Relaxed structures from a DFT study of C on As's site at the extrinsic stacking fault on (111) in GaAs (F-43m)

They can include metastable forms, forms that only their symmetry keeps from distorting, and reference structures, such as a clean host or a free molecule. Many lattices were held, and may come from another functional. Learned potentials proposed many of the starting structures, and made any amorphous part.

A periodic cell with the fault and a point defect at one site (83 As, 1 C and 84 Ga atoms, charge -1), relaxed in r2SCAN:
168
Lattice="12.0318 -6.9465 0 0 13.8931 0 0 0 22.9622" pbc="T T T"
As 6.017 -3.469 2.441
As 10.032 -3.477 2.441
As 4.011 -0.002 2.443
As 8.024 -0.002 2.443
As 2.005 3.472 2.443
As 6.017 3.472 2.442
As 10.023 3.469 2.44
As 0.006 6.943 2.441
As 4.011 6.948 2.443
As 8.017 6.943 2.44
As 12.03 6.944 2.443
As 2.006 10.424 2.44
Ga 8.022 -4.632 3.261
Ga 2.005 -1.152 3.277
Ga 6.018 -1.152 3.277
Ga 10.03 -1.161 3.265
Ga 0.006 2.31 3.277
Ga 4.012 2.314 3.263
Ga 8.017 2.311 3.276
Ga 2.012 5.785 3.277
Ga 6.011 5.785 3.276
Ga 10.024 5.786 3.265
Ga 0.001 9.261 3.261
Ga 4.011 9.264 3.265
As 8.022 -4.632 5.716
As 10.029 -1.16 5.72
As 2.008 -1.144 5.737
As 6.015 -1.144 5.737
As 0.015 2.308 5.737
As 4.012 2.314 5.717
As 8.008 2.309 5.736
As 2.018 5.778 5.737
As 6.004 5.778 5.736
As 10.026 5.787 5.719
As 0 9.261 5.716
As 4.011 9.263 5.719
Ga 10.03 -5.788 6.549
Ga 8.02 -2.315 6.549
Ga 10.025 1.158 6.549
Ga 2.006 8.101 6.549
Ga 6.016 8.1 6.548
Ga 0.003 11.578 6.548
Ga 4.011 -2.314 6.555
Ga 2.031 1.171 6.604
Ga 5.992 1.171 6.604
Ga 0.003 4.629 6.556
Ga 4.012 4.601 6.604
Ga 8.021 4.629 6.555
As 10.028 -5.79 9.015
As 4.01 -2.301 9.017
As 8.021 -2.315 9.014
As 10.025 1.156 9.014
As 0.014 4.622 9.018
As 8.008 4.623 9.017
As 2.006 8.102 9.014
As 6.014 8.103 9.014
As 0 11.579 9.014
As 2.066 1.192 9.082
As 5.957 1.191 9.082
As 4.011 4.561 9.082
Ga 10.039 -1.166 9.823
Ga 1.996 -1.137 9.841
Ga 6.024 -1.138 9.841
Ga 0.014 2.296 9.842
Ga 8.007 2.296 9.841
Ga 2.028 5.784 9.841
Ga 5.993 5.784 9.841
Ga 10.014 5.781 9.823
Ga 0 9.261 9.836
Ga 4.01 9.275 9.823
Ga 8.021 9.261 9.836
Ga 4.011 2.315 10.231
As 8.022 -4.632 12.289
As 10.036 -1.163 12.273
As 2.063 -1.08 12.285
As 5.96 -1.081 12.285
As 0.097 2.326 12.286
C 4.012 2.315 12.279
As 7.926 2.326 12.285
As 2.044 5.7 12.285
As 5.977 5.7 12.285
As 10.018 5.783 12.273
As 0.001 9.262 12.289
As 4.011 9.272 12.273
Ga 4.011 0.382 12.964
Ga 2.336 3.282 12.965
Ga 5.686 3.282 12.964
Ga 10.08 -3.488 13.087
Ga 6.001 -3.421 13.087
Ga 0.006 0.003 13.065
Ga 8.016 0.003 13.064
Ga 9.974 3.459 13.087
Ga 0.039 6.907 13.087
Ga 4.01 6.94 13.064
Ga 7.983 6.907 13.087
Ga 2.02 10.473 13.087
As 8.027 -0.003 15.545
As 4.012 0.055 15.485
As 2.053 3.446 15.485
As 5.969 3.446 15.485
As 12.027 6.944 15.545
As 4.01 6.952 15.544
As 6.014 -3.46 15.56
As 10.039 -3.479 15.561
As 10.014 3.468 15.561
As 0.011 6.938 15.561
As 8.01 6.938 15.561
As 2.007 10.434 15.56
Ga 2.028 -1.127 16.344
Ga 5.995 -1.127 16.343
Ga 0.038 2.319 16.344
Ga 7.985 2.319 16.344
Ga 2.021 5.755 16.344
Ga 6 5.755 16.344
Ga 8.021 -4.631 16.37
Ga 10.029 -1.159 16.373
Ga 4.012 2.316 16.425
Ga 10.025 5.788 16.373
Ga 0.001 9.262 16.369
Ga 4.011 9.264 16.372
As 8.021 -4.631 18.833
As 10.027 -1.159 18.835
As 2.013 -1.15 18.817
As 6.009 -1.15 18.817
As 0.011 2.317 18.818
As 8.01 2.317 18.817
As 2.009 5.778 18.817
As 6.012 5.778 18.817
As 10.026 5.788 18.835
As 0 9.261 18.833
As 4.011 9.262 18.834
As 4.011 2.315 18.873
Ga 10.034 -5.785 19.646
Ga 4.011 -2.311 19.65
Ga 8.014 -2.311 19.646
Ga 10.019 1.162 19.646
Ga 8.017 4.628 19.65
Ga 2.006 8.095 19.646
Ga 6.016 8.095 19.646
Ga 0.008 11.582 19.645
Ga 2.003 1.156 19.666
Ga 6.019 1.156 19.666
Ga 0.005 4.628 19.65
Ga 4.011 4.634 19.666
As 10.028 -5.79 22.113
As 4.011 -2.315 22.114
As 8.021 -2.315 22.113
As 2.003 1.155 22.126
As 6.019 1.155 22.126
As 10.026 1.157 22.113
As 0.002 4.63 22.114
As 4.011 4.633 22.126
As 8.021 4.63 22.113
As 2.006 8.102 22.113
As 6.016 8.103 22.113
As 0.001 11.578 22.112
Ga 6.017 -3.472 22.94
Ga 10.028 -3.475 22.94
Ga 4.011 -0.002 22.945
Ga 8.024 -0.002 22.946
Ga 2.005 3.473 22.946
Ga 6.018 3.473 22.945
Ga 10.026 3.472 22.939
Ga 0.002 6.945 22.94
Ga 4.011 6.948 22.946
Ga 8.021 6.945 22.939
Ga 2.006 10.421 22.939
Ga -0.001 13.891 22.946

A periodic cell with the fault and a point defect at one site (83 As, 1 C and 84 Ga atoms, charge -1), relaxed in r2SCAN:
168
Lattice="12.0318 -6.9465 0 0 13.8931 0 0 0 22.9622" pbc="T T T"
Ga 10.038 -3.48 0.01
Ga 0.004 0.001 0
Ga 4.01 0.001 -0.001
Ga 2.007 3.47 -0.001
Ga 6.007 3.467 0.01
Ga 2.007 10.431 0.01
As 6.022 -3.476 2.441
As 8.027 -0.004 2.441
As 10.023 3.47 2.441
As 8.018 6.943 2.441
As 0.002 6.95 2.441
As 4.012 6.951 2.441
As 10.05 -3.487 2.474
As 0.004 0.001 2.458
As 4.009 0.001 2.457
As 2.006 3.469 2.458
As 5.994 3.459 2.473
As 2.006 10.445 2.473
Ga 8.027 -4.635 3.27
Ga 6.02 -1.16 3.266
Ga 10.033 -1.161 3.271
Ga 2.007 -1.127 3.329
Ga 0.029 2.299 3.33
Ga 3.984 2.299 3.329
Ga 8.018 2.312 3.27
Ga 2.007 5.791 3.266
Ga 6.013 5.785 3.27
Ga 10.026 5.787 3.266
Ga 0.001 9.267 3.27
Ga 4.012 9.267 3.27
As 6.015 -1.158 5.715
As 10.035 -1.16 5.723
As 8.016 2.309 5.722
As 12.03 2.322 5.722
As 2.006 5.787 5.714
As 6.009 5.786 5.722
As 10.028 5.789 5.714
As 4.014 9.269 5.722
As 8.027 9.256 5.722
As 2.006 -1.092 5.794
As 0.058 2.282 5.794
As 3.954 2.282 5.794
Ga 8.023 -2.316 6.535
Ga 10.027 1.157 6.545
Ga 8.022 4.63 6.535
Ga 2.006 8.104 6.535
Ga 6.017 8.104 6.545
Ga 10.042 -5.788 6.553
Ga 4.003 -2.304 6.552
Ga 6.002 1.159 6.552
Ga 0.007 4.617 6.553
Ga 4.006 4.617 6.552
Ga 0.009 11.589 6.552
Ga 2.006 1.157 6.948
As 10.123 -5.784 9.013
As 8.032 -2.322 9.004
As 3.958 -2.235 9.013
C 2.005 1.156 9.007
As 5.919 1.163 9.013
As 10.027 1.157 9.012
As 0.043 4.545 9.013
As 3.967 4.545 9.013
As 8.01 4.624 9.003
As 2.006 8.116 9.003
As 6.016 8.104 9.012
As 0.052 11.658 9.013
Ga 2.004 -0.777 9.687
Ga 0.33 2.124 9.687
Ga 3.679 2.124 9.686
Ga 8.074 -4.65 9.808
Ga 6.012 -1.157 9.797
Ga 10.069 -1.195 9.808
Ga 7.967 2.296 9.808
Ga 2.005 5.785 9.797
Ga 5.973 5.751 9.808
Ga 10.028 5.79 9.797
Ga 0.011 9.317 9.808
Ga 4 9.317 9.808
As 2.005 -1.111 12.185
As 0.04 2.292 12.186
As 3.969 2.292 12.185
As 6.005 -1.152 12.262
As 10.035 -1.162 12.264
As 8.014 2.31 12.264
As 2.005 5.777 12.262
As 6.007 5.784 12.264
As 10.036 5.794 12.262
As -0.001 9.271 12.264
As 4.012 9.271 12.264
As 8.028 9.256 12.264
Ga 10.066 -3.497 13.037
Ga 5.975 3.449 13.036
Ga 2.005 10.466 13.037
Ga 6.022 -3.465 13.081
Ga 0.02 0.012 13.086
Ga 3.988 0.012 13.086
Ga 8.016 -0.011 13.081
Ga 2.004 3.448 13.086
Ga 10.02 3.481 13.081
Ga 0.01 6.947 13.081
Ga 3.999 6.947 13.081
Ga 8.025 6.935 13.081
As 10.042 -3.483 15.53
As 6 3.464 15.528
As 2.005 10.437 15.529
As 6.021 -3.473 15.559
As 0 -0.001 15.564
As 4.011 0 15.564
As 8.024 -0.005 15.559
As 2.005 3.474 15.564
As 10.021 3.473 15.559
As 8.018 6.941 15.559
As 0.003 6.951 15.559
As 4.008 6.951 15.559
Ga 8.032 -4.632 16.371
Ga 2.006 -1.154 16.386
Ga 6.018 -1.158 16.385
Ga 10.033 -1.168 16.371
Ga 0.003 2.314 16.386
Ga 4.008 2.314 16.386
Ga 8.01 2.315 16.37
Ga 2.006 5.79 16.386
Ga 6.01 5.778 16.37
Ga 10.026 5.788 16.386
Ga 0.006 9.272 16.37
Ga 4.005 9.272 16.371
As 8.027 -4.631 18.835
As 2.006 -1.158 18.847
As 6.02 -1.16 18.849
As 10.03 -1.163 18.835
As 0.001 2.314 18.848
As 4.012 2.315 18.847
As 8.016 2.315 18.835
As 2.006 5.791 18.849
As 6.014 5.783 18.835
As 10.024 5.786 18.849
As 0.004 9.266 18.835
As 4.008 9.266 18.835
Ga 10.028 -5.79 19.671
Ga 4.011 -2.315 19.671
Ga 8.028 -2.319 19.67
Ga 2.007 1.157 19.67
Ga 6.016 1.157 19.671
Ga 10.027 1.157 19.651
Ga 0.002 4.63 19.671
Ga 4.011 4.63 19.671
Ga 8.016 4.627 19.669
Ga 2.006 8.111 19.67
Ga 6.017 8.104 19.651
Ga 0.001 11.578 19.671
As 10.029 -5.791 22.132
As 4.012 -2.314 22.132
As 8.032 -2.322 22.132
As 2.006 1.157 22.13
As 6.016 1.155 22.132
As 10.028 1.157 22.113
As 0.003 4.63 22.132
As 4.01 4.63 22.132
As 8.013 4.625 22.132
As 2.006 8.115 22.132
As 6.017 8.104 22.113
As 0.001 11.579 22.132
Ga 6.02 -3.476 22.948
Ga 8.026 -0.002 22.948
Ga 10.025 3.47 22.948
Ga 0.001 6.949 22.948
Ga 4.012 6.95 22.948
Ga 8.019 6.944 22.948

A periodic cell with the fault and a point defect at one site (83 As, 1 C and 84 Ga atoms, charge -1), relaxed in r2SCAN:
168
Lattice="12.0318 -6.9465 0 0 13.8931 0 0 0 22.9622" pbc="T T T"
As 6.011 -3.472 2.423
As 10.028 -3.474 2.429
As 0.001 -0.001 2.436
As 4.011 -0.002 2.429
As 8.022 -0.001 2.439
As 2.005 3.473 2.429
As 6.021 3.475 2.423
As 10.026 3.473 2.428
As 0.001 6.94 2.423
As 4.011 6.946 2.44
As 8.022 6.945 2.428
As 2.006 10.419 2.429
Ga 8.02 -4.631 3.249
Ga 4.013 2.316 3.249
Ga 0.001 9.259 3.249
Ga 2.006 -1.159 3.257
Ga 6.013 -1.16 3.259
Ga 10.03 -1.161 3.258
Ga 0.001 2.315 3.256
Ga 8.023 2.318 3.258
Ga 2.003 5.786 3.258
Ga 6.02 5.787 3.258
Ga 10.027 5.788 3.256
Ga 4.011 9.265 3.259
As 8.023 -4.633 5.711
As 2.005 -1.158 5.716
As 6.011 -1.161 5.719
As 10.032 -1.163 5.719
As 0.001 2.312 5.716
As 4.011 2.313 5.711
As 8.024 2.32 5.719
As 2.002 5.783 5.719
As 6.023 5.785 5.719
As 10.029 5.788 5.716
As 0.001 9.262 5.711
As 4.01 9.266 5.719
Ga 8.021 -2.317 6.543
Ga 6.018 1.158 6.543
Ga 10.028 1.155 6.543
Ga 4.014 4.63 6.543
Ga 2.006 8.101 6.543
Ga 6.016 8.104 6.543
Ga 10.03 -5.791 6.551
Ga 4.003 -2.312 6.565
Ga 2.005 1.155 6.551
Ga 0.001 4.619 6.565
Ga 8.031 4.635 6.565
Ga 0.001 11.578 6.551
As 10.03 -5.792 9.023
As 3.989 -2.304 9.041
As 8.017 -2.317 9.011
As 2.003 1.155 9.024
As 6.019 1.16 9.011
As 10.029 1.152 9.011
As 0.001 4.604 9.041
As 4.015 4.63 9.011
As 8.044 4.642 9.041
As 2.004 8.099 9.011
As 6.014 8.106 9.011
As 0.001 11.579 9.023
Ga 6.012 -1.157 9.841
Ga 10.026 -1.165 9.841
Ga 4.012 2.314 9.839
Ga 8.026 2.316 9.84
Ga 2.006 5.782 9.841
Ga 6.021 5.79 9.84
Ga 0 9.259 9.839
Ga 4.006 9.263 9.841
Ga 8.02 9.261 9.839
Ga 0 2.282 9.898
Ga 10.054 5.803 9.898
Ga 1.978 12.749 9.898
As 8.023 -4.632 12.284
As 6.01 -1.153 12.29
As 10.024 -1.166 12.29
As 4.01 2.314 12.284
As 8.029 2.316 12.29
As 2.008 5.78 12.29
As 6.021 5.794 12.29
As 0 9.263 12.284
As 4.003 9.263 12.291
As 1.948 -1.125 12.361
As 0 2.249 12.361
As 10.084 5.821 12.361
Ga 6.015 -3.474 13.103
Ga 10.035 -3.486 13.12
Ga 3.996 -0.003 13.12
Ga 8.021 -0.001 13.113
Ga 1.996 3.46 13.12
Ga 6.017 3.473 13.103
Ga 10.032 3.486 13.12
Ga 0 6.945 13.103
Ga 4.01 6.946 13.113
Ga 8.035 6.944 13.12
Ga 1.999 10.433 13.12
Ga -0.001 -0.001 13.514
As 10.079 -3.554 15.581
As 6.004 -3.467 15.572
C -0.001 0 15.573
As 3.914 -0.005 15.581
As 8.021 0 15.58
As 1.953 3.393 15.581
As 6.027 3.48 15.571
As 10.07 3.559 15.581
As 0 6.934 15.572
As 4.01 6.947 15.58
As 8.116 6.942 15.581
As 1.961 10.507 15.581
Ga 1.675 -0.966 16.254
Ga 0 1.935 16.254
Ga 10.356 5.98 16.254
Ga 8.023 -4.632 16.367
Ga 10.037 -1.213 16.376
Ga 5.963 -1.139 16.376
Ga 4.009 2.315 16.367
Ga 8.064 2.353 16.376
Ga 1.995 5.734 16.376
Ga 6.069 5.808 16.376
Ga 0 9.265 16.367
Ga 3.968 9.3 16.376
As 8.029 -4.636 18.835
As 6.007 -1.152 18.834
As 10.026 -1.167 18.834
As 1.964 -1.134 18.754
As 0 2.269 18.754
As 4.002 2.311 18.835
As 8.029 2.321 18.834
As 2.005 5.779 18.834
As 6.023 5.794 18.834
As 10.067 5.813 18.754
As 0 9.272 18.835
As 4.001 9.267 18.834
Ga 10.047 -5.8 19.648
Ga 3.97 -2.292 19.603
Ga 8.015 -2.321 19.647
Ga 1.984 1.146 19.648
Ga 6.014 1.167 19.647
Ga 10.035 1.156 19.647
Ga 0 4.585 19.603
Ga 4.017 4.625 19.647
Ga 8.061 4.655 19.602
Ga 1.997 8.102 19.647
Ga 6.018 8.113 19.647
Ga 0 11.603 19.648
As 10.028 -5.79 22.111
As 3.996 -2.307 22.081
As 8.018 -2.315 22.111
As 2.004 1.157 22.111
As 6.018 1.16 22.111
As 10.027 1.154 22.111
As 0 4.614 22.081
As 4.013 4.632 22.111
As 8.036 4.639 22.081
As 2.005 8.101 22.112
As 6.013 8.106 22.111
As 0 11.579 22.111
Ga 6.003 -3.466 22.918
Ga 10.028 -3.475 22.927
Ga 0 0 22.936
Ga 4.009 0 22.927
Ga 8.021 0 22.937
Ga 2.005 3.471 22.927
Ga 6.029 3.481 22.918
Ga 10.028 3.475 22.927
Ga 0 6.932 22.918
Ga 4.011 6.946 22.937
Ga 8.024 6.947 22.927
Ga 2.004 10.422 22.928

A periodic cell with the fault and a point defect at one site (83 As, 1 C and 84 Ga atoms, charge -1), relaxed in r2SCAN:
168
Lattice="12.0318 -6.9465 0 0 13.8931 0 0 0 22.9622" pbc="T T T"
Ga 4.011 0.032 0.051
Ga 2.033 3.458 0.05
Ga 5.989 3.458 0.051
As 6.016 -3.472 2.447
As 10.028 -3.473 2.446
As 0.014 0.008 2.447
As 8.008 0.008 2.447
As 10.026 3.473 2.446
As 0.001 6.946 2.446
As 4.011 6.931 2.447
As 8.02 6.946 2.447
As 2.006 10.422 2.447
As 4.011 0.071 2.516
As 2.066 3.438 2.516
As 5.955 3.438 2.516
Ga 8.022 -4.631 3.267
Ga 2.029 -1.154 3.271
Ga 5.994 -1.154 3.271
Ga 10.016 -1.15 3.25
Ga 0.014 2.334 3.271
Ga 8.008 2.334 3.271
Ga 1.997 5.768 3.271
Ga 6.025 5.767 3.271
Ga 10.039 5.796 3.25
Ga 4.011 9.248 3.251
Ga 0.001 9.263 3.267
Ga 4.011 2.316 3.667
As 8.021 -4.631 5.722
As 10.016 -1.152 5.704
As 2.046 -1.069 5.718
As 5.977 -1.07 5.718
As 0.097 2.306 5.717
C 4.012 2.315 5.716
As 7.926 2.306 5.717
As 2.063 5.71 5.717
As 5.96 5.71 5.718
As 10.038 5.795 5.704
As 4.011 9.249 5.704
As 0.001 9.262 5.722
Ga 2.336 1.348 6.398
Ga 5.689 1.348 6.399
Ga 4.012 4.25 6.398
Ga 10.081 -5.774 6.519
Ga 4.012 -2.311 6.497
Ga 7.983 -2.277 6.519
Ga 9.974 1.172 6.519
Ga 0.005 4.629 6.497
Ga 8.018 4.629 6.497
Ga 2.02 8.05 6.519
Ga 6.002 8.05 6.519
Ga 0.04 11.617 6.519
As 2.054 1.185 8.917
As 5.97 1.185 8.918
As 4.012 4.575 8.918
As 10.04 -5.783 8.992
As 8.01 -2.307 8.992
As 12.027 -2.313 8.978
As 10.014 1.163 8.992
As 8.028 4.634 8.978
As 2.007 8.089 8.992
As 6.014 8.089 8.992
As 0.012 11.586 8.992
As 4.011 11.571 8.978
Ga 8.021 -4.632 9.8
Ga 10.024 -1.157 9.805
Ga 2.021 -1.124 9.777
Ga 6.001 -1.124 9.777
Ga 0.038 2.311 9.776
Ga 7.984 2.311 9.777
Ga 2.028 5.757 9.777
Ga 5.994 5.757 9.777
Ga 10.03 5.79 9.805
Ga 0 9.262 9.8
Ga 4.01 9.258 9.805
Ga 4.011 2.314 9.857
As 2.009 -1.146 12.248
As 6.013 -1.146 12.248
As 0.012 2.312 12.248
As 8.01 2.312 12.248
As 2.015 5.78 12.248
As 6.008 5.78 12.248
As 8.021 -4.631 12.261
As 10.027 -1.158 12.264
As 4.011 2.315 12.302
As 10.027 5.789 12.264
As 0 9.262 12.26
As 4.011 9.262 12.265
Ga 6.016 -3.464 13.079
Ga 10.035 -3.479 13.079
Ga 0.003 0.001 13.089
Ga 4.01 -0.004 13.102
Ga 8.019 0.001 13.09
Ga 2.003 3.474 13.102
Ga 6.018 3.474 13.102
Ga 10.018 3.468 13.079
Ga 0.009 6.941 13.078
Ga 4.011 6.943 13.089
Ga 8.012 6.941 13.079
Ga 2.005 10.43 13.079
As 6.017 -3.468 15.559
As 10.031 -3.477 15.558
As 4.011 -0.003 15.576
As 8.024 -0.001 15.569
As 2.004 3.474 15.575
As 6.019 3.475 15.575
As 10.023 3.47 15.559
As 0.005 6.945 15.558
As 4.011 6.95 15.569
As 8.017 6.945 15.559
As 12.03 6.945 15.569
As 2.005 10.425 15.559
Ga 8.022 -4.631 16.383
Ga 2.005 -1.157 16.398
Ga 6.018 -1.157 16.398
Ga 10.034 -1.161 16.39
Ga 0 2.314 16.398
Ga 4.011 2.316 16.396
Ga 8.022 2.314 16.398
Ga 2.007 5.79 16.398
Ga 6.016 5.79 16.398
Ga 10.021 5.785 16.391
Ga 0.001 9.262 16.383
Ga 4.011 9.27 16.391
As 8.021 -4.631 18.844
As 0 9.262 18.843
As 2.004 -1.156 18.857
As 6.018 -1.156 18.857
As 10.036 -1.163 18.853
As 0.001 2.313 18.857
As 4.011 2.316 18.854
As 8.021 2.314 18.857
As 2.008 5.79 18.857
As 6.014 5.789 18.857
As 10.017 5.783 18.854
As 4.011 9.274 18.854
Ga 4.011 -2.304 19.696
Ga 8.026 -2.316 19.674
Ga 2.008 1.16 19.685
Ga 6.014 1.159 19.685
Ga 10.029 1.155 19.674
Ga 0.01 4.626 19.695
Ga 4.011 4.629 19.685
Ga 8.012 4.626 19.695
Ga 12.028 4.63 19.674
Ga 2.008 8.108 19.674
Ga 6.015 8.108 19.674
Ga 10.024 8.102 19.674
As 8.025 -2.315 22.129
As 2.008 1.16 22.142
As 6.013 1.16 22.142
As 10.028 1.155 22.129
As 4.011 4.627 22.142
As 12.029 4.632 22.13
As 2.007 8.108 22.129
As 6.014 8.107 22.13
As 10.025 8.102 22.13
As 4.011 -2.29 22.159
As 0.021 4.619 22.158
As 8 4.619 22.159
Ga 6.017 -3.469 22.956
Ga 10.03 -3.475 22.956
Ga 0.001 0.001 22.959
Ga 8.021 0.001 22.959
Ga 10.024 3.472 22.956
Ga 0.003 6.946 22.956
Ga 4.011 6.946 22.959
Ga 8.018 6.945 22.956
Ga 2.006 10.424 22.956

A periodic cell with the fault and a point defect at one site (83 As, 1 C and 84 Ga atoms, charge -1), relaxed in r2SCAN:
168
Lattice="12.0318 -6.9465 0 0 13.8931 0 0 0 22.9622" pbc="T T T"
Ga 0.001 0 0.386
As 10.083 -3.551 2.444
As 6.008 -3.469 2.435
C 0.001 -0.001 2.436
As 3.916 -0.01 2.444
As 8.022 0 2.444
As 1.95 3.395 2.444
As 6.026 3.478 2.435
As 10.067 3.56 2.444
As 0.001 6.936 2.435
As 4.012 6.946 2.444
As 8.117 6.937 2.444
As 1.967 10.507 2.444
Ga 1.677 -0.968 3.116
Ga 0.001 1.936 3.116
Ga 10.356 5.978 3.116
Ga 8.029 -4.635 3.224
Ga 10.039 -1.211 3.238
Ga 5.965 -1.141 3.238
Ga 4.006 2.312 3.224
Ga 8.063 2.352 3.238
Ga 1.995 5.735 3.238
Ga 6.069 5.805 3.238
Ga 0.001 9.269 3.224
Ga 3.971 9.298 3.238
As 1.966 -1.135 5.617
As 0.001 2.269 5.617
As 10.068 5.812 5.617
As 8.032 -4.637 5.692
As 6.009 -1.153 5.696
As 10.027 -1.167 5.697
As 4.002 2.31 5.692
As 8.03 2.319 5.697
As 2.007 5.779 5.697
As 6.024 5.794 5.697
As 0.001 9.273 5.692
As 4.003 9.266 5.697
Ga 10.048 -5.801 6.517
Ga 3.972 -2.293 6.47
Ga 8.016 -2.324 6.514
Ga 1.986 1.146 6.517
Ga 6.013 1.168 6.514
Ga 10.038 1.156 6.514
Ga 0.001 4.585 6.471
Ga 4.018 4.622 6.514
Ga 8.062 4.654 6.471
Ga 1.996 8.103 6.514
Ga 6.021 8.114 6.514
Ga 0.001 11.602 6.517
As 10.028 -5.789 8.994
As 3.996 -2.307 8.963
As 8.017 -2.316 8.992
As 2.005 1.157 8.994
As 6.019 1.162 8.992
As 10.029 1.153 8.992
As 0.001 4.613 8.963
As 4.016 4.631 8.992
As 8.037 4.639 8.963
As 2.004 8.099 8.992
As 6.014 8.108 8.992
As 0.001 11.578 8.994
Ga 8.022 -4.632 9.815
Ga 2.003 -1.157 9.818
Ga 6.005 -1.159 9.805
Ga 10.033 -1.168 9.805
Ga 0 2.311 9.818
Ga 4.011 2.315 9.814
Ga 8.027 2.325 9.805
Ga 2 5.779 9.805
Ga 6.027 5.788 9.805
Ga 10.03 5.79 9.818
Ga 0 9.262 9.814
Ga 4.006 9.271 9.805
As 8.022 -4.632 12.274
As 2.006 -1.158 12.276
As 6.012 -1.16 12.268
As 10.031 -1.161 12.268
As 0.001 2.315 12.277
As 4.011 2.315 12.274
As 8.022 2.32 12.268
As 2.002 5.786 12.268
As 6.021 5.786 12.268
As 10.027 5.789 12.277
As 0.001 9.263 12.274
As 4.011 9.267 12.268
Ga 6.018 -3.475 13.106
Ga 10.027 -3.475 13.106
Ga 0 0 13.104
Ga 4.01 0 13.106
Ga 8.021 0 13.089
Ga 2.006 3.472 13.106
Ga 6.014 3.472 13.105
Ga 10.028 3.473 13.106
Ga 0 6.949 13.105
Ga 4.011 6.946 13.089
Ga 8.022 6.947 13.106
Ga 2.005 10.42 13.106
As 6.024 -3.478 15.581
As 10.029 -3.474 15.58
As 0.001 0 15.577
As 4.01 -0.001 15.58
As 8.022 0 15.565
As 2.004 3.472 15.58
As 6.009 3.469 15.581
As 10.027 3.475 15.58
As 4.011 6.946 15.566
As 8.023 6.945 15.58
As 0.001 6.955 15.581
As 2.006 10.421 15.58
Ga 8.031 -4.636 16.421
Ga 2.004 -1.157 16.41
Ga 6.019 -1.159 16.401
Ga 10.027 -1.156 16.401
Ga 0.001 2.313 16.41
Ga 4.002 2.31 16.421
Ga 8.02 2.314 16.401
Ga 2.006 5.791 16.401
Ga 6.015 5.788 16.401
Ga 10.03 5.79 16.41
Ga 0.001 9.272 16.421
Ga 4.013 9.261 16.401
As 8.043 -4.643 18.884
As 2.003 -1.156 18.867
As 6.017 -1.16 18.856
As 10.028 -1.156 18.856
As 0 2.312 18.867
As 3.99 2.303 18.884
As 8.019 2.315 18.856
As 2.004 5.791 18.856
As 6.015 5.786 18.856
As 10.03 5.79 18.867
As 0.001 9.286 18.884
As 4.014 9.262 18.856
Ga 10.054 -5.804 19.737
Ga 4.01 -2.315 19.685
Ga 8.024 -2.317 19.682
Ga 1.979 1.142 19.737
Ga 6.014 1.156 19.682
Ga 10.028 1.161 19.682
Ga 0.001 4.63 19.685
Ga 4.009 4.629 19.682
Ga 8.023 4.631 19.685
Ga 2.006 8.107 19.682
Ga 6.019 8.103 19.682
Ga 0.001 11.608 19.737
As 3.998 -2.309 22.136
As 8.023 -2.317 22.134
As 6.015 1.157 22.134
As 10.028 1.159 22.134
As 0.001 4.616 22.136
As 4.011 4.629 22.134
As 8.035 4.638 22.136
As 2.005 8.105 22.134
As 6.018 8.104 22.134
As 10.087 -5.824 22.202
As 1.946 1.123 22.202
As 0.001 11.646 22.202
Ga 6.006 -3.467 22.942
Ga 6.028 3.479 22.942
Ga 0.001 6.934 22.942
Ga 10.018 -3.495 22.959
Ga 3.997 0.018 22.959
Ga 8.022 0 22.952
Ga 2.015 3.451 22.959
Ga 10.051 3.476 22.959
Ga 4.012 6.946 22.952
Ga 8.036 6.965 22.959
Ga 1.983 10.423 22.959
